Relaxed structures from a DFT study of interstitial H near the interface of amorphous Al2O3 on amorphous In3GaZn2O8

They can include metastable forms and reference structures, such as a clean host or a free molecule. Learned potentials proposed many of the starting structures, and made any amorphous part.

A periodic cell (Al52Ga10HIn30O158Zn20, charge -1), relaxed in r2SCAN:
271
Lattice="11 0 0 0 11 0 0 0 26.1985" pbc="T T T"
In 8.214 3.556 0.215
O 5.381 7.068 0.336
O 7.434 9.49 0.323
In 2.464 3.638 0.577
Zn 3.743 0.361 0.848
O 9.276 5.147 0.906
Ga 5.635 5.22 0.955
Zn 7.447 0.482 1.127
O 5.953 3.214 1.06
In 3.369 7.386 1.091
O 1.214 7.76 1.135
In 9.123 8.9 1.306
O 3.766 5.157 1.385
In 0.14 5.92 1.542
O 8.944 2.14 1.592
Zn 10.884 2.283 1.595
O 3.22 9.672 1.684
O 3.25 2.022 1.921
Zn 1.285 9.659 2.055
O 0.908 3.847 2.248
O 5.877 0.21 2.307
O 9.399 7.294 2.495
O 8.796 10.548 2.539
O 0.759 0.682 2.575
Zn 8.394 5.554 2.634
O 6.476 5.676 2.613
In 5.317 2.172 2.757
O 3.86 7.232 3.121
Zn 4.096 5.165 3.383
Ga 2.265 1.457 3.45
Zn 8.82 2.7 3.47
O 0.57 6.429 3.64
O 0.148 9.329 3.645
In 4.206 9.387 3.566
Ga 10.203 10.967 3.715
O 7.128 1.958 3.948
O 9.393 4.471 3.978
O 6.144 8.883 4.029
O 3.51 0.305 4.25
O 4.732 3.542 4.185
Ga 10.18 7.609 4.198
In 7.15 10.708 4.165
In 0.614 4.304 4.33
Zn 2.302 7.048 4.371
In 6.426 6.868 4.549
O 10.038 1.574 4.558
O 2.626 5.208 4.783
O 1.776 2.509 4.886
O 8.52 7.146 5.084
O 2.933 8.661 5.236
Zn 1.171 9.432 5.388
O 8.944 10.227 5.398
In 6.288 2.882 5.633
O 6.837 4.992 5.648
O 10.856 8.048 5.941
O 6.309 0.433 5.987
Zn 4.265 0.47 6.039
In 8.938 4.983 6.071
In 3.143 3.883 6.207
O 0.077 4.814 6.292
O 5.169 6.955 6.254
In 9.156 1.092 6.447
Zn 1.211 1.543 6.546
O 4.496 2.342 6.599
O 8.115 2.963 6.746
In 8.901 8.417 6.884
O 1.189 10.615 6.86
Zn 0.384 6.513 7.13
In 3.887 8.239 7.169
Zn 5.869 5.501 7.309
O 10.635 1.942 7.526
O 4.268 10.297 7.634
O 2.119 2.833 7.74
O 9.378 6.411 7.679
O 1.789 7.727 7.906
O 7.181 8.755 8.004
In 6.406 10.758 8.024
O 4.181 4.711 8.06
Ga 0.943 9.446 8.235
O 8.353 0.544 8.338
In 3.992 2.543 8.707
O 10.175 9.148 8.802
O 5.94 1.713 8.904
In 7.777 2.772 8.855
O 6.833 4.824 8.906
In 0.381 3.02 9.098
Zn 8.64 5.592 9.269
O 4.385 8.029 9.286
O 9.451 3.842 9.711
Zn 2.293 7.482 9.846
O 1.801 9.654 9.867
In 3.932 10.119 9.888
O 3.229 1.098 10.032
In 4.848 5.203 10.046
In 6.578 8.177 9.958
In 9.264 0.043 10.135
O 6.058 10.231 10.22
O 10.817 1.362 10.413
O 1.844 3.714 10.4
O 8.518 7.188 10.433
Ga 10.174 8.035 10.358
O 0.545 6.885 10.646
Zn 1.454 0.434 10.688
O 4.646 3.247 10.72
Zn 5.967 1.637 10.919
O 7.956 1.651 10.863
O 3.22 6.283 11.079
O 6.037 6.47 11.192
O 9.881 9.505 11.53
Ga 3.015 2.708 11.56
In 9.276 2.911 11.83
In 1.447 5.277 11.852
O 3.733 9.532 12.021
Zn 7.889 6.344 12.149
O 2.094 1.265 12.346
In 4.498 7.476 12.297
O 10.857 3.991 12.448
O 7.992 4.492 12.619
O 6.264 8.587 12.649
O 5.287 1.245 12.683
Zn 5.534 10.36 12.739
O 2.897 4.028 12.864
O 10.023 1.405 13.332
Ga 9.93 8.943 13.297
O 8.71 7.537 13.513
Ga 0.844 1.438 13.636
In 2.458 9.476 13.649
O 0.634 8.37 13.744
O 0.93 5.643 14.045
O 3.411 7.532 14.011
Ga 5.878 2.052 14.196
Al 10.966 4.209 14.171
O 5.678 3.9 14.252
Al 7.531 4.188 14.29
Zn 3.844 4.503 14.356
O 7.686 2.395 14.5
In 7.139 8.523 14.552
O 6.365 10.474 14.64
O 1.298 10.937 14.603
O 0.932 2.875 14.78
O 9.407 9.909 14.818
Al 0.765 7.081 14.952
O 9.465 4.469 15.084
In 9.153 1.073 15.227
O 7.283 5.671 15.365
O 3.071 9.394 15.729
Al 3.643 7.643 15.848
O 5.232 1.574 15.927
O 4.045 5.764 15.907
O 10.221 7.241 15.864
O 5.624 7.668 15.917
Al 8.968 5.974 15.953
O 1.93 6.905 16.232
Al 6.152 0.073 16.257
O 2.99 3.539 16.337
Al 9.766 8.943 16.296
Al 1.811 10.518 16.288
Al 5.765 5.84 16.382
Al 1.231 2.657 16.541
O 8.08 8.437 16.607
O 10.395 2.067 16.74
Al 2.386 5.223 16.723
O 7.83 0.385 16.79
O 2.042 1.142 16.892
Al 4.521 2.858 16.965
O 0.271 9.703 16.96
O 0.643 4.348 17.08
O 5.715 4.174 17.243
O 5.498 9.856 17.337
Al 9.766 3.609 17.379
O 8.881 5.189 17.544
Al 6.518 8.286 17.452
O 8.034 2.891 17.788
O 3.88 7.774 17.869
O 6.606 6.404 17.964
Al 7.264 4.46 18.101
O 2.555 10.255 18.206
Al 7.891 1.242 18.331
Al 4.088 9.45 18.307
O 4.163 2.001 18.45
O 2.549 5.359 18.487
Al 2.495 1.133 18.726
Al 0.839 9.617 18.695
O 1.407 2.605 18.799
Al 2.786 7.009 19.019
Al 1.085 4.411 19.063
O 6.446 0.634 19.158
O 10.159 3.525 19.203
O 1.353 8.002 19.219
O 6.822 8.586 19.198
O 10.162 9.111 19.317
O 9.294 0.908 19.369
O 0.763 0.249 19.539
Al 10.849 1.886 19.505
O 0.009 5.771 19.485
Al 7.194 6.887 19.654
Al 5.01 1.515 19.948
O 7.518 4.689 19.863
Al 10.651 7.455 19.925
Al 9.404 5.066 19.987
O 8.892 6.838 20.041
O 4.514 9.559 20.034
Al 6.308 9.998 20.252
Al 9.447 10.383 20.266
O 3.276 0.917 20.448
O 3.511 6.804 20.628
O 5.86 2.857 20.89
O 1.797 4.33 20.879
O 5.992 6.37 20.852
O 7.925 10.21 21.043
Al 6.146 4.63 21.222
O 0.372 1.959 21.264
Al 0.93 0.255 21.435
O 5.548 0.393 21.401
O 1.984 9.842 21.5
Al 3.731 10.42 21.462
Al 2.909 5.485 21.604
O 0.111 7.449 21.643
O 9.745 4.739 21.733
Al 4.913 7.499 21.724
O 10.373 10.485 21.752
O 6.13 8.784 21.936
Al 1.322 3.136 22.084
Al 6.409 1.737 22.203
O 4.35 4.595 22.163
Al 1.677 8.193 22.353
Al 0.126 5.819 22.573
O 3.564 8.434 22.593
Al 7.53 9.526 22.604
O 8.11 2.152 22.657
O 7.141 4.796 22.762
O 1.923 6.356 22.77
O 2.747 2.462 22.937
Al 8.684 3.884 22.86
O 0.652 4.122 23.329
O 3.932 10.929 23.287
O 1.03 0.51 23.417
O 8.96 8.876 23.405
Al 10.426 9.968 23.414
Al 4.119 3.425 23.456
O 5.121 6.703 23.528
O 5.551 2.389 23.617
O 7.018 10.963 23.618
O 0.728 8.812 23.829
Al 2.68 0.959 23.873
Al 6.525 5.809 24.108
O 10.195 6.084 24.069
Al 8.296 1.181 24.184
Al 4.071 7.971 24.21
Al 5.354 10.808 24.355
O 9.794 0.306 24.532
O 9.235 3.64 24.511
Al 9.245 7.464 24.489
O 7.521 7.138 24.814
O 5.296 9.119 24.829
Al 10.903 4.249 24.921
Al 0.448 0.903 25.151
O 3.971 3.468 25.221
O 2.742 7.952 25.321
O 6.453 4.653 25.437
Al 5.606 2.574 25.536
O 2.312 0.974 25.57
O 7.402 1.778 25.57
Al 0.964 8.389 25.59
O 5.044 0.841 25.721
O 0.229 2.534 25.806
Al 6.468 8.24 25.823
O 10.135 8.153 25.835
O 1.062 5.069 26.002
H 1.686 10.595 26.126
O 0.77 10.207 26.167

A periodic cell (Al52Ga10HIn30O158Zn20, charge +1), relaxed in HSE06:
271
Lattice="11 0 0 0 11 0 0 0 26.1985" pbc="T T T"
O 0.283 10.039 0.22
In 8.171 3.538 0.272
O 7.49 9.397 0.309
O 5.386 7.103 0.367
Zn 6.723 0.108 0.727
Zn 3.514 0.327 0.749
In 2.544 3.73 0.671
Ga 5.672 5.287 0.983
O 5.997 3.221 1.093
O 9.209 5.035 1.095
In 3.391 7.453 1.109
O 1.259 7.69 1.133
In 9.38 9.101 1.085
O 3.822 5.2 1.42
In 0.049 5.986 1.415
O 9.162 2.207 1.725
Zn 0.13 2.286 1.671
O 3.226 9.664 1.744
H 8.931 1.249 1.81
O 3.269 2.013 1.915
Zn 1.283 9.756 1.972
O 1.002 3.907 2.288
O 5.823 0.139 2.426
O 9.439 7.467 2.383
O 8.9 10.67 2.479
O 0.85 0.723 2.681
In 5.339 2.144 2.735
O 6.471 5.74 2.671
Zn 8.403 5.728 2.719
O 3.918 7.268 3.127
Zn 4.157 5.186 3.422
Ga 2.35 1.508 3.513
Zn 8.879 2.779 3.635
O 0.575 6.463 3.585
O 0.215 9.37 3.641
In 4.241 9.438 3.572
Ga 10.238 10.967 3.756
O 7.168 1.984 3.894
O 9.431 4.546 4.021
O 4.768 3.512 4.143
Ga 10.207 7.678 4.101
In 7.22 10.74 4.123
O 6.142 8.952 4.151
O 3.568 0.344 4.292
In 0.672 4.408 4.319
Zn 2.32 7.074 4.287
O 10.069 1.568 4.611
In 6.437 6.932 4.581
O 2.689 5.251 4.825
O 1.804 2.573 4.909
O 8.537 7.182 4.99
O 2.939 8.681 5.206
Zn 1.188 9.439 5.403
O 8.974 10.256 5.37
In 6.31 2.91 5.588
O 6.872 5.02 5.638
O 10.839 8.064 5.888
Zn 4.366 0.523 6.046
O 6.419 0.51 5.981
In 8.972 4.981 6.078
O 5.157 6.936 6.233
In 3.108 3.902 6.262
O 0.127 4.861 6.272
In 9.161 1.099 6.479
Zn 1.176 1.593 6.552
O 4.536 2.406 6.593
O 8.104 2.975 6.731
In 8.931 8.406 6.823
O 1.122 10.653 6.85
Zn 0.391 6.561 7.092
In 3.896 8.254 7.106
Zn 5.866 5.479 7.29
O 10.601 2.102 7.472
O 9.362 6.404 7.635
O 4.35 10.281 7.562
O 2.143 2.809 7.775
O 1.799 7.768 7.845
O 7.213 8.752 7.887
In 6.459 10.763 8.003
O 4.174 4.717 8.056
Ga 0.941 9.476 8.227
O 8.395 0.544 8.363
In 4.022 2.514 8.702
In 7.783 2.792 8.848
O 10.189 9.12 8.752
O 5.98 1.716 8.92
O 6.829 4.832 8.885
In 0.368 3 9.137
O 4.416 8.007 9.173
Zn 8.648 5.585 9.257
O 9.432 3.833 9.714
Zn 2.24 7.518 9.811
In 6.574 8.117 9.803
O 1.853 9.621 9.825
O 3.336 1.002 9.944
In 3.999 10.055 9.856
In 4.78 5.228 10.027
O 6.119 10.139 10.123
In 9.273 0.104 10.192
O 10.933 1.252 10.276
Ga 10.128 8.066 10.328
O 1.801 3.795 10.39
O 8.483 7.203 10.379
O 0.49 6.909 10.598
Zn 1.594 0.437 10.662
O 4.588 3.27 10.693
Zn 5.947 1.658 10.925
O 7.975 1.685 10.868
O 3.183 6.344 11.027
O 5.986 6.516 11.1
O 9.827 9.521 11.501
Ga 2.965 2.872 11.591
In 1.381 5.361 11.846
In 9.17 2.98 11.925
O 3.729 9.528 12.005
Zn 7.823 6.442 12.149
O 2.113 1.387 12.291
In 4.475 7.471 12.292
O 10.831 3.986 12.414
O 7.924 4.574 12.611
O 5.354 1.217 12.678
O 6.214 8.528 12.726
O 2.907 4.202 12.844
Zn 5.512 10.324 12.816
O 10.035 1.412 13.297
Ga 9.912 8.984 13.297
O 8.684 7.604 13.488
Ga 0.857 1.462 13.599
O 0.616 8.405 13.729
In 2.468 9.441 13.664
O 0.834 5.707 13.959
O 3.405 7.52 14.007
Al 10.948 4.232 14.139
Ga 5.898 2.046 14.2
O 5.665 3.886 14.249
Al 7.501 4.224 14.289
O 7.713 2.42 14.413
Zn 3.832 4.486 14.414
In 7.117 8.507 14.6
O 1.376 10.976 14.555
O 0.955 2.916 14.723
O 6.358 10.462 14.662
O 9.422 9.947 14.819
Al 0.733 7.102 14.938
O 9.442 4.492 15.03
In 9.142 1.091 15.204
O 7.272 5.694 15.37
O 3.057 9.375 15.726
O 10.19 7.259 15.845
O 5.248 1.577 15.919
O 4.044 5.776 15.942
Al 8.968 5.965 15.95
Al 3.625 7.627 15.866
O 5.614 7.672 15.951
O 1.907 6.872 16.196
Al 6.146 0.068 16.277
O 3.011 3.548 16.301
Al 9.757 8.964 16.296
Al 1.822 10.534 16.274
Al 5.762 5.855 16.414
Al 1.231 2.666 16.486
O 8.066 8.477 16.611
O 10.395 2.083 16.657
O 7.823 0.412 16.772
Al 2.383 5.219 16.751
O 2.041 1.163 16.875
O 0.284 9.705 16.927
Al 4.536 2.864 16.962
O 0.663 4.327 17.063
O 5.731 4.177 17.231
Al 9.775 3.585 17.38
O 5.492 9.852 17.359
O 8.895 5.168 17.528
Al 6.519 8.288 17.48
O 8.043 2.887 17.784
O 3.849 7.761 17.893
O 6.621 6.402 17.977
Al 7.274 4.456 18.093
O 2.557 10.269 18.181
Al 7.887 1.241 18.328
Al 4.073 9.438 18.314
O 4.18 2.021 18.448
O 2.543 5.342 18.508
Al 2.515 1.144 18.711
Al 0.837 9.598 18.665
O 1.41 2.583 18.83
Al 1.087 4.383 19.081
Al 2.784 6.985 19.07
O 6.445 0.643 19.161
O 10.176 3.495 19.172
O 1.361 8.002 19.233
O 6.803 8.566 19.226
O 9.297 0.877 19.338
O 10.148 9.074 19.258
O 0.75 0.208 19.529
Al 10.852 1.854 19.511
O 0.013 5.756 19.456
Al 7.191 6.866 19.68
O 7.518 4.684 19.853
Al 10.651 7.435 19.913
Al 5.026 1.533 19.96
Al 9.413 5.037 19.95
O 8.895 6.806 20.042
O 4.502 9.556 20.041
Al 9.419 10.335 20.218
Al 6.289 9.998 20.26
O 3.295 0.925 20.422
O 3.495 6.747 20.685
O 5.859 2.865 20.946
O 1.768 4.31 20.93
O 5.995 6.347 20.9
O 7.907 10.197 21.03
Al 6.224 4.609 21.244
O 0.359 1.89 21.269
Al 0.873 0.185 21.398
O 5.556 0.41 21.412
Al 3.722 10.45 21.429
O 1.99 9.843 21.534
O 9.815 4.615 21.634
O 0.108 7.427 21.633
Al 2.881 5.45 21.696
O 10.335 10.4 21.707
Al 4.897 7.483 21.761
O 6.097 8.801 21.975
Al 1.279 3.082 22.087
Al 6.455 1.739 22.245
O 4.282 4.542 22.304
Al 1.643 8.16 22.386
Al 0.066 5.757 22.521
O 3.51 8.379 22.617
Al 7.513 9.564 22.611
O 8.11 2.268 22.726
O 7.167 4.81 22.805
O 1.832 6.302 22.832
O 2.645 2.355 23.014
Al 8.813 4.082 22.995
O 3.901 10.908 23.262
O 0.883 0.376 23.45
O 0.578 4.022 23.362
O 8.921 8.89 23.442
Al 10.402 9.989 23.399
Al 4.044 3.3 23.503
O 7.025 0.039 23.606
O 5.09 6.72 23.573
O 5.502 2.288 23.683
O 9.757 5.902 23.74
Al 2.533 0.785 23.84
O 0.671 8.786 23.869
Al 6.477 5.795 24.108
Al 8.359 1.307 24.217
Al 4.059 8.018 24.227
Al 5.34 10.858 24.275
Al 9.185 7.385 24.386
O 9.729 0.257 24.584
O 9.289 3.426 24.638
O 7.478 7.106 24.804
O 5.313 9.165 24.833
Al 0.025 3.789 24.991
Al 0.434 0.558 25.34
O 3.934 3.348 25.293
O 2.744 8.006 25.356
O 2.259 0.575 25.529
O 6.422 4.65 25.468
Al 5.606 2.57 25.565
Al 0.927 8.378 25.622
O 7.396 1.762 25.653
O 5.111 0.751 25.818
O 10.166 7.752 25.799
Al 6.476 8.206 25.77
O 0.336 2.257 25.901
O 0.968 4.883 26.005

A periodic cell (Al52Ga10HIn30O158Zn20, net moment 1 μB), relaxed in HSE06:
271
Lattice="11 0 0 0 11 0 0 0 26.1985" pbc="T T T"
O 7.545 9.484 0.231
In 8.295 3.518 0.295
In 2.572 3.842 0.601
O 5.608 7.155 0.561
Zn 3.549 0.404 0.825
O 10.885 10.539 0.762
O 9.36 5.136 1.02
Ga 5.79 5.278 1.04
Zn 7.157 0.217 1.088
O 5.987 3.172 1.096
In 3.563 7.47 1.109
O 1.396 7.761 1.106
In 9.36 9.133 1.127
O 3.917 5.242 1.414
In 0.156 6.086 1.488
O 9.162 2.298 1.718
Zn 0.017 2.698 1.689
O 3.229 9.713 1.74
O 3.272 2.113 1.889
Zn 1.279 9.661 1.888
O 1.105 4.178 2.3
O 9.469 7.511 2.404
O 5.774 0.158 2.457
O 0.838 1.083 2.621
O 8.668 10.598 2.595
O 6.572 5.678 2.737
Zn 8.499 5.723 2.677
In 5.329 2.176 2.767
O 3.951 7.307 3.163
Ga 10.287 0.241 3.287
Zn 4.092 5.209 3.423
Ga 2.343 1.671 3.504
Zn 8.819 2.768 3.563
O 0.583 6.622 3.648
In 4.253 9.546 3.569
O 0.165 9.566 3.587
O 7.109 2.009 3.951
O 9.458 4.537 4.028
Ga 10.169 7.814 4.134
O 4.7 3.549 4.169
O 6.106 8.975 4.207
O 3.497 0.444 4.292
Zn 2.345 7.187 4.32
In 7.224 10.744 4.252
In 0.659 4.541 4.353
O 9.929 1.469 4.582
In 6.416 6.943 4.56
O 1.759 2.693 4.928
O 2.673 5.356 4.875
O 8.524 7.194 5.004
O 2.914 8.81 5.214
Zn 1.128 9.598 5.332
In 6.276 2.936 5.624
O 6.839 5.046 5.675
O 8.72 10.19 5.703
O 10.816 8.189 5.898
O 6.287 0.557 6.017
Zn 4.277 0.572 6.064
In 8.941 5.019 6.062
In 3.086 3.97 6.277
O 0.094 4.93 6.311
O 5.15 6.996 6.259
In 9.162 1.075 6.49
Zn 1.161 1.65 6.536
O 4.484 2.461 6.617
O 8.093 2.984 6.741
In 8.843 8.435 6.871
O 1.135 10.715 6.868
Zn 0.351 6.655 7.061
In 3.876 8.316 7.112
Zn 5.842 5.533 7.311
O 10.583 2.11 7.475
O 9.319 6.457 7.644
O 4.294 10.338 7.613
O 2.111 2.863 7.784
O 1.779 7.81 7.853
O 7.146 8.773 8.021
In 6.431 10.789 8.007
O 4.153 4.763 8.086
Ga 0.919 9.509 8.21
O 8.354 0.595 8.407
In 3.996 2.555 8.71
In 7.771 2.796 8.844
O 10.174 9.169 8.802
O 5.946 1.739 8.928
O 6.806 4.843 8.904
In 0.349 3.035 9.121
O 4.35 8.066 9.224
Zn 8.611 5.618 9.251
O 9.416 3.863 9.716
Zn 2.266 7.533 9.807
O 1.81 9.677 9.828
In 6.537 8.184 9.918
In 3.943 10.123 9.863
O 3.267 1.084 9.994
In 4.803 5.22 10.047
In 9.255 0.095 10.191
O 6.051 10.217 10.205
O 10.859 1.328 10.335
Ga 10.141 8.074 10.346
O 1.789 3.779 10.4
O 8.49 7.217 10.417
O 0.517 6.933 10.631
Zn 1.509 0.459 10.668
O 4.596 3.275 10.713
Zn 5.949 1.651 10.932
O 7.96 1.685 10.894
O 3.188 6.326 11.043
O 5.992 6.515 11.13
O 9.831 9.529 11.531
Ga 2.96 2.81 11.565
In 9.215 2.966 11.879
In 1.4 5.339 11.851
O 3.706 9.523 12.014
Zn 7.855 6.397 12.149
O 2.085 1.348 12.311
In 4.466 7.476 12.284
O 10.844 3.985 12.434
O 7.939 4.535 12.613
O 5.335 1.221 12.697
O 6.214 8.546 12.7
O 2.888 4.132 12.846
Zn 5.508 10.334 12.782
O 10.026 1.412 13.328
Ga 9.908 8.966 13.309
O 8.677 7.584 13.505
Ga 0.847 1.439 13.623
O 0.606 8.366 13.748
In 2.451 9.414 13.652
O 0.873 5.661 14.006
O 3.405 7.489 14.003
Ga 5.894 2.025 14.222
Al 10.961 4.197 14.162
O 5.677 3.867 14.26
Al 7.521 4.191 14.291
Zn 3.853 4.472 14.368
O 7.701 2.394 14.475
In 7.104 8.492 14.588
O 1.354 10.934 14.556
O 6.341 10.435 14.677
O 0.938 2.87 14.773
O 9.421 9.927 14.833
O 9.44 4.469 15.023
Al 0.736 7.069 14.957
In 9.143 1.072 15.226
O 7.276 5.665 15.37
O 3.063 9.342 15.711
Al 3.637 7.596 15.849
O 5.244 1.546 15.944
O 4.047 5.734 15.917
O 10.193 7.225 15.864
O 5.622 7.643 15.947
Al 8.969 5.93 15.952
O 1.918 6.845 16.215
Al 6.143 0.035 16.293
O 3.004 3.496 16.317
Al 9.761 8.935 16.299
Al 1.827 10.49 16.252
Al 5.766 5.816 16.404
Al 1.228 2.617 16.543
O 8.073 8.455 16.612
O 10.384 2.041 16.715
Al 2.371 5.162 16.706
O 7.816 0.385 16.795
O 2.057 1.099 16.876
O 0.297 9.678 16.917
Al 4.532 2.835 16.979
O 0.635 4.301 17.061
O 5.729 4.149 17.249
Al 9.778 3.56 17.42
O 5.508 9.815 17.398
O 8.885 5.131 17.529
Al 6.543 8.245 17.488
O 8.038 2.856 17.85
O 3.862 7.72 17.861
O 6.627 6.378 17.97
Al 7.27 4.428 18.121
O 2.604 10.209 18.209
Al 4.102 9.37 18.348
Al 7.9 1.199 18.354
O 4.192 1.981 18.47
O 2.542 5.278 18.459
Al 0.843 9.572 18.648
Al 2.522 1.08 18.705
O 1.42 2.552 18.761
Al 2.717 6.937 18.942
Al 1.102 4.342 19.087
O 1.314 7.945 19.13
O 6.462 0.575 19.203
O 10.181 3.47 19.218
O 6.837 8.52 19.244
O 9.325 0.847 19.346
O 10.155 9.059 19.251
O 0.803 0.196 19.483
Al 10.877 1.825 19.502
O 0.029 5.705 19.499
Al 7.218 6.789 19.685
O 7.504 4.71 19.881
Al 10.663 7.407 19.902
Al 5.046 1.495 19.977
Al 9.425 5.014 20.019
O 8.921 6.786 20.051
O 4.556 9.339 20.137
Al 9.47 10.319 20.24
Al 6.381 9.964 20.306
O 3.327 0.832 20.422
O 3.451 6.761 20.536
O 1.85 4.255 20.889
O 5.939 6.358 20.86
O 5.91 2.801 20.957
O 7.972 10.219 21.078
O 0.445 1.885 21.219
Al 6.125 4.615 21.319
Al 4.857 7.741 21.282
Al 0.989 0.149 21.36
O 5.54 0.329 21.434
O 2.071 9.718 21.409
Al 3.762 10.407 21.507
Al 2.966 5.441 21.595
O 0.167 7.382 21.605
O 9.768 4.652 21.738
O 10.437 10.361 21.667
O 6.219 8.743 21.944
Al 1.364 3.049 22.096
O 4.36 4.504 22.186
Al 6.442 1.666 22.277
Al 1.737 8.11 22.304
Al 0.171 5.746 22.535
O 3.67 8.301 22.552
Al 7.612 9.5 22.643
O 8.136 2.109 22.743
O 1.961 6.293 22.749
O 7.193 4.744 22.816
Al 8.739 3.832 22.92
O 2.73 2.369 23.062
O 1.037 0.318 23.203
O 0.681 4.059 23.314
O 3.891 10.876 23.337
Al 10.623 10.059 23.392
Al 4.128 3.349 23.518
O 9.085 8.949 23.454
O 7.021 10.947 23.641
O 5.577 2.328 23.696
O 0.833 8.739 23.81
Al 2.516 0.798 23.899
O 5.151 6.412 23.914
O 10.219 6.023 24.001
Al 4.205 7.799 24.144
Al 6.672 5.744 24.212
Al 8.329 1.134 24.26
Al 9.384 7.47 24.438
Al 5.335 10.739 24.369
O 9.886 0.343 24.569
O 9.304 3.575 24.584
O 7.658 7.144 24.781
O 5.356 9.037 24.8
Al 10.983 4.192 24.92
O 4.014 3.386 25.294
O 2.906 7.715 25.294
Al 1.161 8.136 25.49
O 2.062 0.518 25.591
Al 5.629 2.467 25.618
O 6.68 4.69 25.62
Al 0.239 0.788 25.747
O 7.436 1.69 25.684
H 1.803 9.959 25.695
O 5.024 0.739 25.789
O 10.343 7.98 25.819
Al 6.581 8.2 25.776
O 0.391 2.558 25.91
O 1.089 5.122 25.969
